Relaxed structures: C2/c Cu6Sn5(110) on Pbam Ru5Si3(010)

1 cell of Cu6Sn5(110) on 3 of Ru5Si3(010), with [1-10] along [101]; the film is strained by +2.1% and −3.5% in the plane and +0.9% along its normal. The learned potential PET-MAD placed the film on the substrate, for up to three pairs of terminations. DFT then relaxed up to 6 Å on each side of the interface, with the rest of the substrate held and the rest of the film rigid, and the same atoms of each slab alone.

The strained slab of C2/c Cu6Sn5(110) alone (24 Cu and 20 Sn atoms), relaxed in r2SCAN+rVV10:
44
Lattice="4.0162 5.2316 0 -8.0324 5.2316 0 0 0 25.6" pbc="T T F"
Sn 2.069 6.047 7.131
Cu -2.273 5.895 7.342
Cu 1.754 3.474 7.354
Sn -4.1 4.263 7.876
Sn -0.598 4.164 7.97
Cu -0.175 6.856 8.205
Cu 0.232 1.707 8.328
Cu -4.25 9.682 8.3
Sn -2.642 7.761 8.948
Cu -2.169 2.505 9.36
Cu -6.189 5.161 9.366
Sn -5.67 7.802 9.663
Cu -4.422 3.227 10.312
Cu -4.053 5.841 10.408
Sn -0.56 0.57 10.561
Cu -0.099 3.253 10.557
Sn 0.307 5.893 10.688
Cu -2.066 6.92 11.504
Sn -2.318 4.203 11.567
Cu 1.884 4.091 11.862
Sn -5.905 4.499 12.023
Sn -4.363 7.398 12.65
Cu -0.081 7.782 12.799
Sn 0.051 2.496 13.1
Cu 3.828 5.02 13.096
Sn 1.453 6.003 14.05
Sn -1.677 6.135 14.128
Cu -2.15 3.408 14.183
Cu -6.238 6.068 14.243
Cu 2.173 3.437 14.373
Sn -4.598 4.097 14.962
Cu -4.13 6.762 15.315
Cu -0.123 4.147 15.397
Sn -3.639 9.462 15.639
Cu -2.389 4.929 16.325
Cu -2.015 7.52 16.389
Cu 1.906 4.968 16.505
Sn 1.677 2.329 16.773
Sn -1.748 2.398 16.82
Cu -4.094 3.494 17.521
Cu -0.036 0.606 17.579
Sn -0.276 5.944 17.698
Sn -3.892 6.237 18.096
Sn -2.488 9.156 18.513

The interface (24 Cu, 45 Ru, 27 Si and 20 Sn atoms), relaxed in r2SCAN+rVV10:
116
Lattice="4.0162 5.2316 0 -8.0324 5.2316 0 0 0 40.32" pbc="T T F"
Si -4.016 5.194 7.303
Si 0 5.194 7.303
Si -4.016 10.425 7.303
Ru 0.002 2.482 7.388
Ru -4.014 7.714 7.388
Ru 0.002 7.714 7.388
Ru -6.022 4.418 8.23
Ru -2.006 4.418 8.23
Ru 2.01 4.418 8.23
Si -2.006 2.003 8.645
Si -6.022 7.235 8.645
Si -2.006 7.235 8.645
Ru 0 0.781 9.526
Ru -4.016 6.012 9.526
Ru 0 6.012 9.526
Ru -4.017 3.409 9.931
Ru -0.001 3.409 9.931
Ru -4.017 8.64 9.931
Si -6.023 4.576 10.716
Si -2.007 4.576 10.716
Si 2.009 4.576 10.716
Ru -2.008 1.747 11.077
Ru -6.024 6.979 11.077
Ru -2.008 6.979 11.077
Si -4.016 2.618 12.15
Si 0 2.618 12.15
Ru -4.017 5.219 12.138
Ru -0.001 5.219 12.138
Si -4.016 7.849 12.15
Ru -4.017 10.45 12.138
Ru -2.008 3.482 13.198
Ru 2.008 3.482 13.198
Ru -2.008 8.714 13.198
Si -6.024 5.912 13.463
Si -2.008 5.912 13.463
Si 2.008 5.911 13.463
Ru 0 1.791 14.348
Ru -4.016 7.023 14.348
Ru 0 7.023 14.348
Ru -4.016 4.407 14.797
Ru 0 4.407 14.797
Ru -4.016 9.639 14.797
Si -2.018 3.218 15.621
Si -1.993 8.444 15.595
Si 2 3.329 15.662
Ru -1.971 6.064 15.934
Ru -6.041 6.151 15.871
Ru 1.993 6.048 15.988
Si -3.986 5.317 16.945
Si 3.959 5.242 17.016
Ru -3.973 7.841 16.999
Ru -0.035 2.617 17.062
Si 0.039 5.146 17.063
Ru -0.018 7.802 17.056
Ru -5.991 4.432 17.886
Ru -2.074 4.334 18.031
Ru 2.051 4.194 18.169
Si -6.024 7.009 18.162
Si -2.052 1.957 18.41
Si -1.99 7.214 18.424
Ru -4.001 6.036 19.189
Ru -0.016 0.795 19.268
Ru -0.025 6.014 19.262
Ru -3.634 8.636 19.676
Ru -4.229 3.436 19.751
Ru -0.145 3.435 19.776
Si -6.001 5.037 20.218
Si -2.17 4.488 20.416
Si 1.984 4.774 20.399
Ru -5.857 7.571 20.49
Ru -2.119 1.871 20.941
Ru -2.114 6.759 21.016
Cu 0.075 5.452 21.84
Sn 0.327 1.568 22.009
Cu -4.669 5.667 22.07
Sn -4.358 2.977 22.332
Sn -3.984 8.293 22.328
Cu -1.178 3.561 22.629
Cu 2.487 5.169 22.717
Sn -2.338 5.721 23.443
Cu -6.685 4.976 23.745
Cu -2.584 1.968 23.842
Sn 0.616 4.59 24.329
Cu -4.337 4.25 24.587
Cu -4.765 9.282 24.866
Sn -0.322 1.551 25.035
Cu -0.662 6.897 25.097
Sn -5.181 6.669 25.196
Cu -2.757 5.791 26.031
Sn -2.507 8.531 25.999
Cu 1.374 3.223 26.415
Sn -2.867 2.983 26.466
Sn -0.447 5.197 27.133
Cu -4.729 4.814 27.282
Cu -0.606 2.344 27.579
Sn 3.172 4.868 27.583
Sn -6.264 6.617 28.477
Sn -3.122 6.438 28.578
Cu 1.435 6.535 28.745
Cu -2.653 9.222 28.689
Cu 1.046 3.939 28.868
Sn -4.2 3.301 29.456
Cu -0.663 5.84 29.818
Cu -4.676 8.408 29.855
Sn -1.165 3.142 30.128
Cu -2.349 7.646 30.686
Cu -2.79 5.094 30.887
Cu 1.318 2.379 30.971
Sn -7.122 4.966 31.345
Sn 1.578 5.027 31.264
Cu -4.701 3.941 32.047
Cu -0.758 1.559 32.088
Sn -4.552 6.677 32.193
Sn -0.898 6.301 32.623
Sn -2.314 3.44 33.018
Cu -2.691 8.206 33.056

The strained slab of C2/c Cu6Sn5(110) alone (24 Cu and 20 Sn atoms), relaxed in r2SCAN+rVV10:
44
Lattice="4.0162 5.2316 0 -8.0324 5.2316 0 0 0 25.6" pbc="T T F"
Sn -6.898 6.536 7.123
Cu 1.605 3.829 7.352
Sn -0.949 8.2 7.903
Sn -4.051 8.296 7.98
Cu -0.569 2.995 8.229
Cu -4.672 5.723 8.209
Cu 3.025 5.62 8.307
Sn -2.221 5.021 8.789
Cu -2.648 2.264 9.287
Cu -6.677 4.882 9.366
Sn 0.858 4.824 9.594
Cu -4.379 4.163 10.238
Cu -0.747 6.77 10.35
Sn -0.254 1.618 10.483
Cu -4.722 9.367 10.521
Sn -5.12 6.725 10.671
Cu -2.739 5.7 11.46
Sn -2.484 8.413 11.512
Cu 1.328 3.311 11.802
Sn -2.91 2.918 11.95
Sn -0.448 5.229 12.593
Cu -4.729 4.845 12.742
Cu -0.607 2.375 13.039
Sn 3.171 4.9 13.042
Sn -6.265 6.648 13.937
Sn -3.123 6.47 14.038
Cu -2.654 9.254 14.149
Cu 1.434 6.567 14.204
Cu 1.046 3.97 14.327
Sn -4.201 3.333 14.916
Cu -0.664 5.872 15.278
Cu -4.677 8.44 15.315
Sn -1.166 3.174 15.587
Cu -2.349 7.678 16.146
Cu -2.791 5.126 16.347
Cu 1.317 2.41 16.431
Sn 1.577 5.059 16.724
Sn -7.123 4.998 16.805
Cu -0.759 1.591 17.548
Cu -4.702 3.973 17.506
Sn -4.553 6.709 17.653
Sn -0.899 6.333 18.082
Sn -2.314 3.472 18.478
Cu -2.692 8.237 18.515

The interface (24 Cu, 45 Ru, 27 Si and 20 Sn atoms), relaxed in r2SCAN+rVV10:
116
Lattice="4.0162 5.2316 0 -8.0324 5.2316 0 0 0 40.32" pbc="T T F"
Si -4.016 5.194 7.306
Si 0 5.194 7.306
Si -4.016 10.425 7.306
Ru 0.002 2.482 7.39
Ru -4.014 7.714 7.39
Ru 0.002 7.714 7.39
Ru -6.022 4.418 8.232
Ru -2.006 4.418 8.232
Ru 2.01 4.418 8.232
Si -2.006 2.003 8.647
Si -6.022 7.235 8.647
Si -2.006 7.235 8.647
Ru 0 0.781 9.528
Ru -4.016 6.012 9.528
Ru 0 6.012 9.528
Ru -4.017 3.409 9.933
Ru -0.001 3.409 9.933
Ru -4.017 8.64 9.933
Si -6.023 4.576 10.718
Si -2.007 4.576 10.718
Si 2.009 4.576 10.718
Ru -2.008 1.747 11.079
Ru -6.024 6.979 11.079
Ru -2.008 6.979 11.079
Ru -4.017 5.219 12.14
Ru -0.001 5.219 12.14
Ru -4.017 10.45 12.14
Si -4.016 2.618 12.152
Si 0 2.618 12.152
Si -4.016 7.849 12.152
Ru -2.008 3.482 13.2
Ru 2.008 3.482 13.2
Ru -2.008 8.714 13.2
Si -6.024 5.912 13.465
Si -2.008 5.912 13.465
Si 2.008 5.911 13.465
Ru 0 1.791 14.35
Ru -4.016 7.023 14.35
Ru 0 7.023 14.35
Ru -4.016 4.407 14.799
Ru 0 4.407 14.799
Ru -4.016 9.639 14.799
Si -2.012 3.214 15.612
Si 2.008 3.261 15.63
Si -2.007 8.48 15.622
Ru -6.033 6.098 15.924
Ru -1.99 6.086 15.931
Ru 2.005 6.06 15.959
Ru -0.01 2.582 17.045
Si 0.02 5.168 17.006
Si 3.99 5.232 17.03
Si -4.004 5.277 16.983
Ru -3.994 7.83 17.017
Ru -0.012 7.84 17.006
Ru -2.038 4.331 17.991
Ru -6.009 4.38 17.984
Ru 2.022 4.27 18.071
Si -6.027 7.102 18.326
Si -2.021 1.953 18.42
Si -1.993 7.211 18.424
Ru 0.002 6.034 19.161
Ru -4.023 6.064 19.219
Ru -0.005 0.819 19.265
Ru -4.121 3.415 19.773
Ru -0.094 3.415 19.813
Ru -3.847 8.676 19.759
Si -2.168 4.62 20.284
Si -6.017 4.901 20.294
Si 2.183 4.605 20.358
Ru -1.995 6.861 20.923
Ru -6 7.246 20.896
Ru -2.07 1.633 20.994
Sn -0.062 5.215 21.849
Cu -4.101 5.484 21.851
Cu -0.037 2.669 22.302
Sn -3.99 2.916 22.34
Sn -3.858 8.165 22.358
Sn -6.413 6.087 23.319
Cu -2.151 6.207 23.503
Sn -1.599 1.109 23.579
Cu 1.923 3.497 23.602
Cu -1.808 8.801 23.94
Sn -0.575 4.169 24.555
Cu -4.065 9.594 24.687
Cu -0.132 6.984 24.883
Sn -3.592 4.59 25.052
Cu 1.635 5.094 25.729
Cu -2.066 2.502 25.968
Cu -6.055 5.126 25.986
Sn -2.501 7.577 26.065
Sn -5.629 7.794 26.139
Sn -0.239 0.777 27.038
Cu 0.01 3.496 27.058
Cu -4.121 5.981 27.36
Sn 0.161 6.365 27.507
Sn -2.317 4.049 28.12
Cu 1.937 4.447 28.311
Sn -5.902 4.331 28.583
Cu -2.142 6.853 28.654
Sn -4.514 7.875 29.489
Sn 0.379 2.702 29.587
Cu 3.913 5.255 29.634
Cu -3.783 5.31 29.842
Cu -0.167 7.933 29.767
Sn 1.448 5.985 30.502
Cu -2.042 3.376 30.791
Cu -6.049 6.028 30.796
Sn -1.564 5.994 31.246
Cu -0.415 1.587 31.815
Cu 0.062 4.069 31.846
Cu -4.026 6.928 31.966
Sn -3.579 9.602 32.235
Sn -4.16 4.287 32.262
Cu 2.071 5.048 32.814
Cu -1.912 7.854 32.872
Sn 1.751 2.453 33.075

The strained slab of C2/c Cu6Sn5(110) alone (24 Cu and 20 Sn atoms), relaxed in r2SCAN+rVV10:
44
Lattice="4.0162 5.2316 0 -8.0324 5.2316 0 0 0 25.6" pbc="T T F"
Sn -1.667 4.54 7.084
Sn -0.321 7.448 7.513
Sn -3.981 7.72 7.939
Cu -0.159 2.587 8.046
Cu -4.13 4.955 8.075
Sn -6.487 6.035 8.824
Sn 2.107 6.136 8.823
Cu 1.882 3.485 9.113
Cu -2.206 6.161 9.178
Cu -1.85 8.753 9.265
Sn -0.596 4.211 9.964
Cu -4.112 9.535 10.213
Cu -0.122 6.929 10.277
Sn -3.673 4.397 10.632
Cu 1.645 5.025 11.219
Cu -2.04 2.405 11.367
Cu -6.112 5.037 11.446
Sn -2.513 7.524 11.483
Sn -5.662 7.686 11.556
Sn -0.275 0.758 12.489
Cu -0.011 3.456 12.47
Cu -4.146 5.917 12.802
Sn 0.136 6.301 12.949
Sn -2.343 3.986 13.562
Cu 1.912 4.383 13.753
Sn -5.928 4.268 14.025
Cu -2.167 6.789 14.096
Sn -4.539 7.811 14.931
Sn 0.353 2.638 15.029
Cu 3.887 5.191 15.076
Cu -0.192 7.87 15.209
Cu -3.808 5.246 15.284
Sn 1.423 5.921 15.944
Cu -2.068 3.313 16.233
Cu -6.074 5.965 16.237
Sn -1.59 5.93 16.688
Cu -0.44 1.524 17.257
Cu 0.036 4.005 17.288
Cu -4.051 6.865 17.408
Sn -4.185 4.224 17.704
Sn -3.605 9.538 17.677
Cu 2.045 4.984 18.256
Cu -1.937 7.791 18.314
Sn 1.725 2.389 18.517
